Crystal record: TaWRh4Ni2 (Cm)

This crystal was derived from TaRh2Ni (Amm2; itself a constructed crystal) by making a 2 + 2 superlattice of Ta and W (100) planes ({0001} on the underlying hexagonal axes).

How was it computed?
We optimised the atoms and lattice with plane-wave r2SCAN in our DFT code, keeping the symmetry. For comparison we relaxed it with the hybrid HSE06 (our DFT code) and the machine-learned potential PET-OMat-S.

Computing times, on virtual CPUs of a shared AMD EPYC server
Method | k-points | One run
r2SCAN (our DFT code) | 7×7×4 | 2.4 min on 2 CPUs
r2SCAN (VASP) | 7×7×4 | not given
r2SCAN (our DFT code, second run) | 7×7×4 | 2 min on 2 CPUs
HSE06 (our DFT code) | 7×7×4 | 2.8 min on 12 CPUs
PET-OMat-S | n/a | under 1 s on 1 CPU
One run is the wall time to compute the 16-atom cell from scratch, at fixed geometry with those k-points, plus any analysis of its bands, orbitals and charges, which differs between methods.

The properties listed below are for a state with no moment on Ni. HSE06 tends to make a metal's bands too wide and its moments too large, so a GGA is often nearer to measurement. The density of states is a broadened average over interpolated bands, and can be 20% or more from the value at the Fermi level itself.

What does the calculation predict?
Property | Method and value
Formation energy (eV/atom) | r2SCAN gives −0.360, HSE06 gives −0.413, PET-OMat-S gives −0.369
Volume per atom (Å³) | r2SCAN gives 13.51, HSE06 gives 13.36, PET-OMat-S gives 13.83
Bulk modulus (GPa) | PET-OMat-S gives 254
Density of states within 0.4 eV of E_F (states/eV per atom) | r2SCAN gives 0.63, HSE06 gives 0.45

It has no band gap in r2SCAN, and the states at the Fermi level are mainly Rh d and Ni d. It has none in HSE06 either.

What is known of its stability?
At 0 K, PBEsol in our DFT code finds no imaginary vibration at the zone centre.

Where are the atoms?
Monoclinic, Cm (No. 8), with a = 9.317 Å, b = 5.414 Å, c = 8.574 Å, β = 90.0°
Ni 4b (0.251, 0.251, 0.998), 4b (0.251, 0.247, 0.503)
Rh 2a (0.502, 0, 0.997), 2a (0.500, 0, 0.503), 2a (0.167, 0, 0.753), 2a (0.168, 0, 0.246), 4b (0.410, 0.250, 0.752), 4b (0.412, 0.248, 0.248)
W 2a (0.000, 0, 0.002), 2a (0.671, 0, 0.748)
Ta 2a (0.000, 0, 0.499), 2a (0.670, 0, 0.252)